Relaxed structures from a DFT study of these cases:
- a 2-atom Rh cluster on bare β-Mo2N(001)
- a single Rh adatom on bare β-Mo2N(001)
- a 3-atom Rh cluster on bare β-Mo2N(001)
- a 4-atom Rh cluster on bare β-Mo2N(001)
- a 5-atom Rh cluster on bare β-Mo2N(001)
- a 6-atom Rh cluster on bare β-Mo2N(001)

They can include metastable forms and reference structures, such as a clean host or a free molecule. Learned potentials proposed many of the starting structures, and made any amorphous part.

A slab (Mo64N32Rh), relaxed in PBEsol with the first 48 atoms held:
97
Lattice="12.0144 0 0 0 12.0144 0 0 0 24.9" pbc="T T F"
Mo 3.004 0 2
Mo 9.011 0 2
Mo 0 3.004 2
Mo 6.007 3.004 2
Mo 3.004 6.007 2
Mo 9.011 6.007 2
Mo 0 9.011 2
Mo 6.007 9.011 2
N 4.505 1.502 2.11
N 10.513 1.502 2.11
N 1.502 4.505 2.11
N 7.509 4.505 2.11
N 4.505 7.509 2.11
N 10.513 7.509 2.11
N 1.502 10.513 2.11
N 7.509 10.513 2.11
Mo 0 0 2.221
Mo 6.007 0 2.221
Mo 3.004 3.004 2.221
Mo 9.011 3.004 2.221
Mo 0 6.007 2.221
Mo 6.007 6.007 2.221
Mo 3.004 9.011 2.221
Mo 9.011 9.011 2.221
Mo 1.502 1.502 3.975
Mo 7.509 1.502 3.975
Mo 4.505 4.505 3.975
Mo 10.513 4.505 3.975
Mo 1.502 7.509 3.975
Mo 7.509 7.509 3.975
Mo 4.505 10.513 3.975
Mo 10.513 10.513 3.975
N 3.004 0 4.085
N 9.011 0 4.085
N 0 3.004 4.085
N 6.007 3.004 4.085
N 3.004 6.007 4.085
N 9.011 6.007 4.085
N 0 9.011 4.085
N 6.007 9.011 4.085
Mo 4.505 1.502 4.196
Mo 10.513 1.502 4.196
Mo 1.502 4.505 4.196
Mo 7.509 4.505 4.196
Mo 4.505 7.509 4.196
Mo 10.513 7.509 4.196
Mo 1.502 10.513 4.196
Mo 7.509 10.513 4.196
N 1.494 1.509 6.058
N 7.51 1.504 6.057
N 4.505 4.503 6.057
N 10.52 4.498 6.058
N 1.5 7.508 6.057
N 7.513 7.505 6.069
N 4.501 10.517 6.069
N 10.515 10.514 6.057
Mo 6.001 0 6.157
Mo 12.01 0.004 6.16
Mo 3 3.008 6.16
Mo 9.014 2.999 6.16
Mo 0.005 6.004 6.16
Mo 6.014 6.007 6.158
Mo 3.004 9.017 6.158
Mo 6.007 9.011 6.231
Mo 9.011 9.005 6.157
Mo 2.991 0.013 6.262
Mo 9.044 0.034 6.251
Mo 0 3.004 6.273
Mo 6.007 3.004 6.275
Mo 2.97 5.974 6.252
Mo 9.023 5.995 6.262
Mo 0 9.011 6.274
Mo 4.501 1.489 7.944
Mo 10.507 1.496 7.947
Mo 1.507 4.511 7.947
Mo 7.513 4.518 7.944
Mo 10.5 7.505 7.943
Mo 1.514 10.517 7.944
Mo 1.51 1.494 8.029
Mo 7.524 1.489 8.03
Mo 4.491 4.518 8.03
Mo 10.505 4.513 8.029
Mo 1.514 7.494 8.03
Mo 4.551 7.554 8.005
Mo 7.464 10.468 8.005
Mo 10.5 10.527 8.03
Mo 7.457 7.56 8.07
Mo 4.556 10.461 8.07
N 6.002 0.041 8.295
N 12.011 0.005 8.32
N 2.999 3.007 8.32
N 9.016 3.001 8.32
N 0.003 6.002 8.32
N 6.012 5.966 8.296
N 2.963 9.016 8.296
N 9.052 9.005 8.295
Rh 6.009 9.012 9.668

A slab (Mo64N32Rh, net moment 0.4 μB), relaxed in r2SCAN+rVV10 with the first 48 atoms held:
97
Lattice="12.0144 0 0 0 12.0144 0 0 0 24.9" pbc="T T F"
Mo 3.004 0 2
Mo 9.011 0 2
Mo 0 3.004 2
Mo 6.007 3.004 2
Mo 3.004 6.007 2
Mo 9.011 6.007 2
Mo 0 9.011 2
Mo 6.007 9.011 2
N 4.505 1.502 2.11
N 10.513 1.502 2.11
N 1.502 4.505 2.11
N 7.509 4.505 2.11
N 4.505 7.509 2.11
N 10.513 7.509 2.11
N 1.502 10.513 2.11
N 7.509 10.513 2.11
Mo 0 0 2.221
Mo 6.007 0 2.221
Mo 3.004 3.004 2.221
Mo 9.011 3.004 2.221
Mo 0 6.007 2.221
Mo 6.007 6.007 2.221
Mo 3.004 9.011 2.221
Mo 9.011 9.011 2.221
Mo 1.502 1.502 3.975
Mo 7.509 1.502 3.975
Mo 4.505 4.505 3.975
Mo 10.513 4.505 3.975
Mo 1.502 7.509 3.975
Mo 7.509 7.509 3.975
Mo 4.505 10.513 3.975
Mo 10.513 10.513 3.975
N 3.004 0 4.085
N 9.011 0 4.085
N 0 3.004 4.085
N 6.007 3.004 4.085
N 3.004 6.007 4.085
N 9.011 6.007 4.085
N 0 9.011 4.085
N 6.007 9.011 4.085
Mo 4.505 1.502 4.196
Mo 10.513 1.502 4.196
Mo 1.502 4.505 4.196
Mo 7.509 4.505 4.196
Mo 4.505 7.509 4.196
Mo 10.513 7.509 4.196
Mo 1.502 10.513 4.196
Mo 7.509 10.513 4.196
N 1.492 1.507 6.072
N 7.507 1.502 6.072
N 4.503 4.502 6.072
N 10.518 4.496 6.072
N 1.498 7.507 6.072
N 7.512 7.503 6.083
N 4.499 10.516 6.083
N 10.513 10.511 6.072
Mo 12.008 0.004 6.178
Mo 3.001 3.009 6.178
Mo 9.014 2.997 6.178
Mo 0.006 6.005 6.177
Mo 6.016 6.008 6.176
Mo 3.005 9.019 6.176
Mo 9.009 9.003 6.173
Mo 6 12.013 6.173
Mo 2.989 0.013 6.292
Mo 9.047 0.036 6.281
Mo 6.005 3.002 6.308
Mo 12.012 3.002 6.306
Mo 2.964 5.968 6.281
Mo 9.024 5.993 6.292
Mo 6.008 9.012 6.261
Mo 12.012 9.009 6.308
Mo 4.502 1.484 7.964
Mo 10.505 1.495 7.969
Mo 1.507 4.511 7.968
Mo 7.511 4.52 7.963
Mo 10.495 7.505 7.964
Mo 4.55 7.554 8.025
Mo 1.516 10.515 7.963
Mo 7.462 10.465 8.028
Mo 1.513 1.49 8.059
Mo 7.531 1.49 8.06
Mo 4.482 4.518 8.06
Mo 10.5 4.516 8.059
Mo 1.514 7.486 8.06
Mo 7.448 7.568 8.1
Mo 4.564 10.452 8.1
Mo 10.501 10.534 8.06
N 6.004 0.042 8.331
N 6.01 5.964 8.335
N 2.96 9.013 8.334
N 9.053 9.007 8.331
N 12.013 0.006 8.365
N 2.997 3.005 8.365
N 9.017 3.002 8.365
N 0.001 6 8.365
Rh 6.004 9.007 9.725

A slab (Mo64N32Rh), relaxed in RPBE with the first 48 atoms held:
97
Lattice="12.0144 0 0 0 12.0144 0 0 0 24.9" pbc="T T F"
Mo 3.004 0 2
Mo 9.011 0 2
Mo 0 3.004 2
Mo 6.007 3.004 2
Mo 3.004 6.007 2
Mo 9.011 6.007 2
Mo 0 9.011 2
Mo 6.007 9.011 2
N 4.505 1.502 2.11
N 10.513 1.502 2.11
N 1.502 4.505 2.11
N 7.509 4.505 2.11
N 4.505 7.509 2.11
N 10.513 7.509 2.11
N 1.502 10.513 2.11
N 7.509 10.513 2.11
Mo 0 0 2.221
Mo 6.007 0 2.221
Mo 3.004 3.004 2.221
Mo 9.011 3.004 2.221
Mo 0 6.007 2.221
Mo 6.007 6.007 2.221
Mo 3.004 9.011 2.221
Mo 9.011 9.011 2.221
Mo 1.502 1.502 3.975
Mo 7.509 1.502 3.975
Mo 4.505 4.505 3.975
Mo 10.513 4.505 3.975
Mo 1.502 7.509 3.975
Mo 7.509 7.509 3.975
Mo 4.505 10.513 3.975
Mo 10.513 10.513 3.975
N 3.004 0 4.085
N 9.011 0 4.085
N 0 3.004 4.085
N 6.007 3.004 4.085
N 3.004 6.007 4.085
N 9.011 6.007 4.085
N 0 9.011 4.085
N 6.007 9.011 4.085
Mo 4.505 1.502 4.196
Mo 10.513 1.502 4.196
Mo 1.502 4.505 4.196
Mo 7.509 4.505 4.196
Mo 4.505 7.509 4.196
Mo 10.513 7.509 4.196
Mo 1.502 10.513 4.196
Mo 7.509 10.513 4.196
N 1.495 1.509 6.125
N 7.508 1.502 6.124
N 4.507 4.505 6.125
N 10.52 4.498 6.125
N 1.502 7.51 6.124
N 7.512 7.506 6.137
N 4.502 10.516 6.137
N 10.513 10.511 6.124
Mo 12.008 0.003 6.247
Mo 3 3.01 6.247
Mo 9.014 2.997 6.247
Mo 0.006 6.004 6.247
Mo 2.992 0.013 6.346
Mo 9.047 0.036 6.332
Mo 2.968 5.972 6.332
Mo 6.015 6.012 6.256
Mo 9.023 5.995 6.346
Mo 3.009 9.018 6.256
Mo 6.007 9.011 6.315
Mo 9.006 9.004 6.256
Mo 6 12.009 6.255
Mo 0 3.004 6.358
Mo 6.007 3.004 6.36
Mo 0 9.011 6.36
Mo 1.513 1.491 8.135
Mo 4.502 1.491 8.063
Mo 7.53 1.495 8.136
Mo 10.504 1.493 8.064
Mo 1.511 4.514 8.064
Mo 4.485 4.513 8.136
Mo 7.513 4.516 8.063
Mo 10.502 4.516 8.135
Mo 1.509 7.489 8.136
Mo 10.502 7.505 8.063
Mo 4.563 7.566 8.134
Mo 1.513 10.517 8.063
Mo 7.452 10.456 8.134
Mo 10.505 10.533 8.136
Mo 7.447 7.57 8.185
Mo 4.565 10.451 8.185
N 6.003 0.049 8.447
N 6.011 5.958 8.449
N 2.954 9.015 8.448
N 9.06 9.006 8.448
N 12.012 0.009 8.477
N 2.995 3.006 8.477
N 9.02 3.002 8.477
N 0.002 5.999 8.477
Rh 6.009 9.012 9.89

A slab (Mo64N32Rh2), relaxed in PBEsol with the first 48 atoms held:
98
Lattice="12.0144 0 0 0 12.0144 0 0 0 24.9" pbc="T T F"
Mo 3.004 0 2
Mo 9.011 0 2
Mo 0 3.004 2
Mo 6.007 3.004 2
Mo 3.004 6.007 2
Mo 9.011 6.007 2
Mo 0 9.011 2
Mo 6.007 9.011 2
N 4.505 1.502 2.11
N 10.513 1.502 2.11
N 1.502 4.505 2.11
N 7.509 4.505 2.11
N 4.505 7.509 2.11
N 10.513 7.509 2.11
N 1.502 10.513 2.11
N 7.509 10.513 2.11
Mo 0 0 2.221
Mo 6.007 0 2.221
Mo 3.004 3.004 2.221
Mo 9.011 3.004 2.221
Mo 0 6.007 2.221
Mo 6.007 6.007 2.221
Mo 3.004 9.011 2.221
Mo 9.011 9.011 2.221
Mo 1.502 1.502 3.975
Mo 7.509 1.502 3.975
Mo 4.505 4.505 3.975
Mo 10.513 4.505 3.975
Mo 1.502 7.509 3.975
Mo 7.509 7.509 3.975
Mo 4.505 10.513 3.975
Mo 10.513 10.513 3.975
N 3.004 0 4.085
N 9.011 0 4.085
N 0 3.004 4.085
N 6.007 3.004 4.085
N 3.004 6.007 4.085
N 9.011 6.007 4.085
N 0 9.011 4.085
N 6.007 9.011 4.085
Mo 4.505 1.502 4.196
Mo 10.513 1.502 4.196
Mo 1.502 4.505 4.196
Mo 7.509 4.505 4.196
Mo 4.505 7.509 4.196
Mo 10.513 7.509 4.196
Mo 1.502 10.513 4.196
Mo 7.509 10.513 4.196
N 4.503 4.509 6.045
N 1.495 1.496 6.059
N 7.509 1.489 6.095
Mo 9.015 3.012 6.144
Mo 2.946 3.053 6.106
N 10.514 4.509 6.053
Mo 0.003 6.011 6.146
N 1.507 7.509 6.058
N 7.521 7.495 6.053
N 4.52 10.505 6.061
N 10.513 10.504 6.057
Mo 0.002 0.005 6.162
Mo 5.982 0.001 6.222
Mo 6.011 6.009 6.154
Mo 3.01 9.009 6.158
Mo 6.028 8.99 6.248
Mo 9.055 8.977 6.15
Mo 2.992 11.984 6.231
Mo 9.016 0.006 6.284
Mo 6.059 3.033 6.255
Mo 12.008 3.009 6.253
Mo 3.004 6.005 6.264
Mo 9.024 6.007 6.263
Mo 12.002 8.985 6.258
Mo 10.517 1.488 7.944
Mo 1.489 4.513 7.942
Mo 7.5 4.504 7.941
Mo 4.52 7.515 7.943
Mo 10.539 7.492 7.949
Mo 4.369 1.621 8.018
Mo 4.543 4.495 8.018
Mo 10.536 4.502 8.023
Mo 1.481 7.481 8.031
Mo 7.515 7.52 8.022
Mo 7.571 10.42 7.95
Mo 10.53 10.497 8.029
Mo 1.55 10.558 8.012
Mo 1.567 1.413 8.057
Mo 7.596 1.663 8.108
Mo 4.384 10.421 8.066
N 11.984 0.002 8.302
N 2.948 3.091 8.261
N 9.065 3.054 8.34
N 6.023 6.01 8.303
N 12.007 5.997 8.327
N 2.941 8.915 8.315
N 9.091 8.943 8.336
N 6.085 11.658 8.287
Rh 3.262 0.08 9.647
Rh 5.948 0.89 9.781

A slab (Mo64N32Rh2), relaxed in PBEsol with the first 48 atoms held:
98
Lattice="12.0144 0 0 0 12.0144 0 0 0 24.9" pbc="T T F"
Mo 3.004 0 2
Mo 9.011 0 2
Mo 0 3.004 2
Mo 6.007 3.004 2
Mo 3.004 6.007 2
Mo 9.011 6.007 2
Mo 0 9.011 2
Mo 6.007 9.011 2
N 4.505 1.502 2.11
N 10.513 1.502 2.11
N 1.502 4.505 2.11
N 7.509 4.505 2.11
N 4.505 7.509 2.11
N 10.513 7.509 2.11
N 1.502 10.513 2.11
N 7.509 10.513 2.11
Mo 0 0 2.221
Mo 6.007 0 2.221
Mo 3.004 3.004 2.221
Mo 9.011 3.004 2.221
Mo 0 6.007 2.221
Mo 6.007 6.007 2.221
Mo 3.004 9.011 2.221
Mo 9.011 9.011 2.221
Mo 1.502 1.502 3.975
Mo 7.509 1.502 3.975
Mo 4.505 4.505 3.975
Mo 10.513 4.505 3.975
Mo 1.502 7.509 3.975
Mo 7.509 7.509 3.975
Mo 4.505 10.513 3.975
Mo 10.513 10.513 3.975
N 3.004 0 4.085
N 9.011 0 4.085
N 0 3.004 4.085
N 6.007 3.004 4.085
N 3.004 6.007 4.085
N 9.011 6.007 4.085
N 0 9.011 4.085
N 6.007 9.011 4.085
Mo 4.505 1.502 4.196
Mo 10.513 1.502 4.196
Mo 1.502 4.505 4.196
Mo 7.509 4.505 4.196
Mo 4.505 7.509 4.196
Mo 10.513 7.509 4.196
Mo 1.502 10.513 4.196
Mo 7.509 10.513 4.196
N 1.506 1.5 6.108
N 7.511 1.498 6.053
Mo 2.975 3.045 6.131
Mo 9.004 3.019 6.142
N 4.511 4.511 6.05
N 10.511 4.512 6.053
Mo 11.977 6.031 6.128
N 1.503 7.509 6.052
N 7.505 7.515 6.058
N 4.513 10.509 6.059
N 10.509 10.504 6.055
Mo 12.009 12 6.138
Mo 0.012 3.003 6.246
Mo 6.002 6.01 6.161
Mo 3.008 9.009 6.159
Mo 9.011 9.005 6.153
Mo 6.027 11.99 6.162
Mo 8.979 11.976 6.249
Mo 6.025 3.015 6.256
Mo 3.035 6.032 6.255
Mo 9.005 6.021 6.258
Mo 6.017 9.017 6.27
Mo 12.007 8.994 6.265
Mo 3.014 12.006 6.268
Mo 4.531 1.474 7.943
Mo 7.52 4.509 7.944
Mo 4.512 7.514 7.945
Mo 1.524 10.508 7.933
Mo 7.502 1.487 8.024
Mo 10.504 1.532 7.994
Mo 4.57 4.592 8.04
Mo 1.542 7.476 8.025
Mo 7.537 7.52 8.031
Mo 10.522 7.501 7.954
Mo 4.512 10.523 8.032
Mo 7.534 10.505 7.956
Mo 10.506 10.505 8.027
Mo 1.338 1.411 8.128
Mo 1.465 4.504 8.071
Mo 10.571 4.47 8.06
N 3.268 3.014 8.165
N 8.966 3.013 8.269
N 0.004 6.045 8.282
N 6.061 6.067 8.336
N 3.016 9.006 8.313
N 9.024 9.005 8.323
N 11.981 11.93 8.308
N 6.053 11.964 8.33
Rh 11.938 2.961 9.639
Rh 2.465 2.918 9.916

A slab (Mo64N32Rh2), relaxed in PBEsol with the first 48 atoms held:
98
Lattice="12.0144 0 0 0 12.0144 0 0 0 24.9" pbc="T T F"
Mo 3.004 0 2
Mo 9.011 0 2
Mo 0 3.004 2
Mo 6.007 3.004 2
Mo 3.004 6.007 2
Mo 9.011 6.007 2
Mo 0 9.011 2
Mo 6.007 9.011 2
N 4.505 1.502 2.11
N 10.513 1.502 2.11
N 1.502 4.505 2.11
N 7.509 4.505 2.11
N 4.505 7.509 2.11
N 10.513 7.509 2.11
N 1.502 10.513 2.11
N 7.509 10.513 2.11
Mo 0 0 2.221
Mo 6.007 0 2.221
Mo 3.004 3.004 2.221
Mo 9.011 3.004 2.221
Mo 0 6.007 2.221
Mo 6.007 6.007 2.221
Mo 3.004 9.011 2.221
Mo 9.011 9.011 2.221
Mo 1.502 1.502 3.975
Mo 7.509 1.502 3.975
Mo 4.505 4.505 3.975
Mo 10.513 4.505 3.975
Mo 1.502 7.509 3.975
Mo 7.509 7.509 3.975
Mo 4.505 10.513 3.975
Mo 10.513 10.513 3.975
N 3.004 0 4.085
N 9.011 0 4.085
N 0 3.004 4.085
N 6.007 3.004 4.085
N 3.004 6.007 4.085
N 9.011 6.007 4.085
N 0 9.011 4.085
N 6.007 9.011 4.085
Mo 4.505 1.502 4.196
Mo 10.513 1.502 4.196
Mo 1.502 4.505 4.196
Mo 7.509 4.505 4.196
Mo 4.505 7.509 4.196
Mo 10.513 7.509 4.196
Mo 1.502 10.513 4.196
Mo 7.509 10.513 4.196
N 1.5 1.515 6.051
N 7.504 1.508 6.056
Mo 2.988 3.024 6.13
Mo 9.022 3.018 6.14
N 4.51 4.512 6.052
N 10.517 4.505 6.055
Mo 0.008 5.989 6.147
N 1.487 7.499 6.056
N 7.511 7.516 6.073
Mo 2.976 8.989 6.122
N 4.492 10.517 6.085
N 10.514 10.52 6.055
Mo -0.001 0.004 6.156
Mo 6.001 0.028 6.227
Mo 9.059 0.06 6.239
Mo 6.014 6.014 6.162
Mo 5.985 9.009 6.238
Mo 9.028 8.98 6.155
Mo 3.007 0.018 6.261
Mo 0.019 3.019 6.269
Mo 6.03 3.025 6.266
Mo 2.98 5.978 6.254
Mo 9.029 6.013 6.263
Mo 11.996 9.007 6.265
Mo 10.523 1.506 7.934
Mo 1.521 4.507 7.949
Mo 7.532 4.529 7.94
Mo 10.521 7.504 7.945
Mo 1.474 10.525 7.929
Mo 1.516 1.484 8.022
Mo 4.465 1.511 8.005
Mo 7.613 1.575 8.036
Mo 4.521 4.489 8.023
Mo 10.534 4.535 8.027
Mo 1.47 7.472 8.023
Mo 4.577 7.54 7.987
Mo 7.541 10.464 7.997
Mo 10.462 10.539 8.024
Mo 7.438 7.573 8.073
Mo 4.318 10.302 8.087
N 12.002 0.005 8.307
N 6.3 0.074 8.326
N 2.995 3.01 8.3
N 9.077 3.063 8.321
N 0.008 5.986 8.331
N 6.014 5.961 8.305
N 2.886 8.922 8.302
N 9.076 8.95 8.307
Rh 6.02 9.298 9.641
Rh 5.047 11.927 9.82

A slab (Mo64N32Rh2), relaxed in PBEsol with the first 48 atoms held:
98
Lattice="12.0144 0 0 0 12.0144 0 0 0 24.9" pbc="T T F"
Mo 3.004 0 2
Mo 9.011 0 2
Mo 0 3.004 2
Mo 6.007 3.004 2
Mo 3.004 6.007 2
Mo 9.011 6.007 2
Mo 0 9.011 2
Mo 6.007 9.011 2
N 4.505 1.502 2.11
N 10.513 1.502 2.11
N 1.502 4.505 2.11
N 7.509 4.505 2.11
N 4.505 7.509 2.11
N 10.513 7.509 2.11
N 1.502 10.513 2.11
N 7.509 10.513 2.11
Mo 0 0 2.221
Mo 6.007 0 2.221
Mo 3.004 3.004 2.221
Mo 9.011 3.004 2.221
Mo 0 6.007 2.221
Mo 6.007 6.007 2.221
Mo 3.004 9.011 2.221
Mo 9.011 9.011 2.221
Mo 1.502 1.502 3.975
Mo 7.509 1.502 3.975
Mo 4.505 4.505 3.975
Mo 10.513 4.505 3.975
Mo 1.502 7.509 3.975
Mo 7.509 7.509 3.975
Mo 4.505 10.513 3.975
Mo 10.513 10.513 3.975
N 3.004 0 4.085
N 9.011 0 4.085
N 0 3.004 4.085
N 6.007 3.004 4.085
N 3.004 6.007 4.085
N 9.011 6.007 4.085
N 0 9.011 4.085
N 6.007 9.011 4.085
Mo 4.505 1.502 4.196
Mo 10.513 1.502 4.196
Mo 1.502 4.505 4.196
Mo 7.509 4.505 4.196
Mo 4.505 7.509 4.196
Mo 10.513 7.509 4.196
Mo 1.502 10.513 4.196
Mo 7.509 10.513 4.196
N 4.506 10.509 6.044
N 1.501 1.515 6.097
N 7.516 1.508 6.061
N 4.491 4.513 6.061
N 10.512 4.514 6.059
Mo 11.974 6.039 6.149
N 1.49 7.523 6.055
N 7.504 7.51 6.059
Mo 9.007 9.009 6.145
N 10.511 10.508 6.054
Mo 6.059 11.971 6.102
Mo 12.008 12.008 6.143
Mo 3.03 3.003 6.224
Mo 6.017 3.033 6.232
Mo 9.007 3.001 6.165
Mo 2.981 6.027 6.248
Mo 6.003 6.01 6.156
Mo 2.999 9.009 6.154
Mo 12.008 2.998 6.287
Mo 9.021 6.032 6.258
Mo 6.009 9.015 6.264
Mo 12.003 9.013 6.265
Mo 2.954 11.987 6.255
Mo 9.017 12.008 6.254
Mo 10.508 1.514 7.939
Mo 1.442 4.601 7.948
Mo 4.493 7.501 7.936
Mo 10.489 7.526 7.943
Mo 1.508 10.514 7.936
Mo 7.52 10.506 7.934
Mo 4.644 1.377 8.018
Mo 7.455 4.464 8.004
Mo 10.493 4.52 8.03
Mo 1.497 7.499 8.022
Mo 7.533 7.538 8.03
Mo 4.466 10.518 8.017
Mo 10.49 10.512 8.023
Mo 1.415 1.332 8.109
Mo 7.455 1.6 8.058
Mo 4.626 4.6 8.065
N 9.045 3.004 8.309
N 2.928 3.37 8.292
N 6.072 6.105 8.316
N 11.933 6.075 8.338
N 2.989 9.007 8.305
N 9.019 9.02 8.331
N 6.065 11.927 8.258
N 11.958 11.962 8.343
Rh 5.747 2.916 9.644
Rh 3.062 2.118 9.776

A slab (Mo64N32Rh2, net moment 1.4 μB), relaxed in PBEsol with the first 48 atoms held:
98
Lattice="12.0144 0 0 0 12.0144 0 0 0 24.9" pbc="T T F"
Mo 3.004 0 2
Mo 9.011 0 2
Mo 0 3.004 2
Mo 6.007 3.004 2
Mo 3.004 6.007 2
Mo 9.011 6.007 2
Mo 0 9.011 2
Mo 6.007 9.011 2
N 4.505 1.502 2.11
N 10.513 1.502 2.11
N 1.502 4.505 2.11
N 7.509 4.505 2.11
N 4.505 7.509 2.11
N 10.513 7.509 2.11
N 1.502 10.513 2.11
N 7.509 10.513 2.11
Mo 0 0 2.221
Mo 6.007 0 2.221
Mo 3.004 3.004 2.221
Mo 9.011 3.004 2.221
Mo 0 6.007 2.221
Mo 6.007 6.007 2.221
Mo 3.004 9.011 2.221
Mo 9.011 9.011 2.221
Mo 1.502 1.502 3.975
Mo 7.509 1.502 3.975
Mo 4.505 4.505 3.975
Mo 10.513 4.505 3.975
Mo 1.502 7.509 3.975
Mo 7.509 7.509 3.975
Mo 4.505 10.513 3.975
Mo 10.513 10.513 3.975
N 3.004 0 4.085
N 9.011 0 4.085
N 0 3.004 4.085
N 6.007 3.004 4.085
N 3.004 6.007 4.085
N 9.011 6.007 4.085
N 0 9.011 4.085
N 6.007 9.011 4.085
Mo 4.505 1.502 4.196
Mo 10.513 1.502 4.196
Mo 1.502 4.505 4.196
Mo 7.509 4.505 4.196
Mo 4.505 7.509 4.196
Mo 10.513 7.509 4.196
Mo 1.502 10.513 4.196
Mo 7.509 10.513 4.196
N 1.51 1.494 6.057
N 7.506 1.503 6.055
Mo 9.013 3.01 6.149
N 4.504 4.504 6.055
N 10.512 4.506 6.061
Mo 6.012 6.012 6.149
Mo 12.008 6.005 6.149
N 1.501 7.512 6.055
N 7.507 7.511 6.06
Mo 9.007 9.006 6.148
N 4.495 10.523 6.057
N 10.514 10.514 6.055
Mo 6 0.008 6.158
Mo 3.01 2.999 6.159
Mo 5.976 2.975 6.25
Mo 0.029 9.042 6.249
Mo 2.995 9.018 6.158
Mo 0.005 12.008 6.159
Mo 3.003 0.001 6.275
Mo 9.01 0.001 6.27
Mo 0.015 2.989 6.259
Mo 3.003 6.008 6.27
Mo 9.01 6.008 6.264
Mo 5.99 9.028 6.258
Mo 4.508 1.507 7.946
Mo 10.514 1.505 7.94
Mo 1.499 4.504 7.94
Mo 4.507 7.513 7.94
Mo 1.496 10.51 7.946
Mo 7.505 10.511 7.94
Mo 1.486 1.518 8.028
Mo 7.499 1.5 8.027
Mo 4.501 4.497 8.027
Mo 7.528 4.526 8.014
Mo 1.504 7.52 8.027
Mo 10.492 7.49 8.014
Mo 4.519 10.5 8.028
Mo 10.521 10.517 8.027
Mo 10.498 4.519 8.065
Mo 7.521 7.497 8.065
N 0.007 -0.001 8.319
N 5.998 0.004 8.319
N 3.005 2.997 8.32
N 9.018 2.958 8.272
N 0.046 6 8.272
N 5.959 6.016 8.271
N 3 9.02 8.319
N 9.002 9.059 8.27
Rh 9.006 6.013 9.558
Rh 8.952 6.08 11.806

A slab (Mo64N32Rh2), relaxed in PBEsol with the first 48 atoms held:
98
Lattice="12.0144 0 0 0 12.0144 0 0 0 24.9" pbc="T T F"
Mo 3.004 0 2
Mo 9.011 0 2
Mo 0 3.004 2
Mo 6.007 3.004 2
Mo 3.004 6.007 2
Mo 9.011 6.007 2
Mo 0 9.011 2
Mo 6.007 9.011 2
N 4.505 1.502 2.11
N 10.513 1.502 2.11
N 1.502 4.505 2.11
N 7.509 4.505 2.11
N 4.505 7.509 2.11
N 10.513 7.509 2.11
N 1.502 10.513 2.11
N 7.509 10.513 2.11
Mo 0 0 2.221
Mo 6.007 0 2.221
Mo 3.004 3.004 2.221
Mo 9.011 3.004 2.221
Mo 0 6.007 2.221
Mo 6.007 6.007 2.221
Mo 3.004 9.011 2.221
Mo 9.011 9.011 2.221
Mo 1.502 1.502 3.975
Mo 7.509 1.502 3.975
Mo 4.505 4.505 3.975
Mo 10.513 4.505 3.975
Mo 1.502 7.509 3.975
Mo 7.509 7.509 3.975
Mo 4.505 10.513 3.975
Mo 10.513 10.513 3.975
N 3.004 0 4.085
N 9.011 0 4.085
N 0 3.004 4.085
N 6.007 3.004 4.085
N 3.004 6.007 4.085
N 9.011 6.007 4.085
N 0 9.011 4.085
N 6.007 9.011 4.085
Mo 4.505 1.502 4.196
Mo 10.513 1.502 4.196
Mo 1.502 4.505 4.196
Mo 7.509 4.505 4.196
Mo 4.505 7.509 4.196
Mo 10.513 7.509 4.196
Mo 1.502 10.513 4.196
Mo 7.509 10.513 4.196
N 7.508 1.5 6.048
N 10.508 4.502 6.045
N 4.497 10.52 6.045
Mo 0.01 0.015 6.137
Mo 5.979 0.042 6.113
N 1.502 1.505 6.059
Mo 3.02 2.998 6.14
N 4.518 4.497 6.051
Mo 0.066 5.945 6.117
Mo 6.019 6.008 6.14
N 1.501 7.505 6.063
N 7.509 7.513 6.085
N 10.487 10.502 6.095
Mo 3.035 0.04 6.24
Mo 9.014 2.997 6.152
Mo 3.017 5.991 6.247
Mo 2.997 8.997 6.158
Mo 5.957 9.001 6.246
Mo 11.988 9.012 6.235
Mo 0.013 3.01 6.257
Mo 6.013 3.005 6.265
Mo 8.954 5.981 6.276
Mo 8.998 8.996 6.282
Mo 9.014 12.011 6.268
Mo 4.502 1.5 7.938
Mo 10.517 1.516 7.923
Mo 1.535 4.498 7.932
Mo 7.528 4.496 7.934
Mo 4.452 7.494 7.926
Mo 7.538 1.494 8.017
Mo 1.572 1.55 8.029
Mo 4.49 4.5 8.018
Mo 10.509 4.521 8.011
Mo 10.681 7.411 7.963
Mo 1.464 10.471 7.976
Mo 4.446 10.539 8.011
Mo 7.321 10.467 8.038
Mo 7.289 7.494 8.113
Mo 1.461 7.582 8.053
Mo 10.764 10.707 8.09
N 5.968 0.058 8.287
N 0.127 0.163 8.337
N 3.041 3.019 8.333
N 9.024 3.005 8.316
N 0.087 5.904 8.295
N 5.962 5.932 8.32
N 3.035 9.011 8.312
Rh 9.317 8.998 9.232
N 7.372 9.04 9.321
Rh 11.865 8.992 9.674
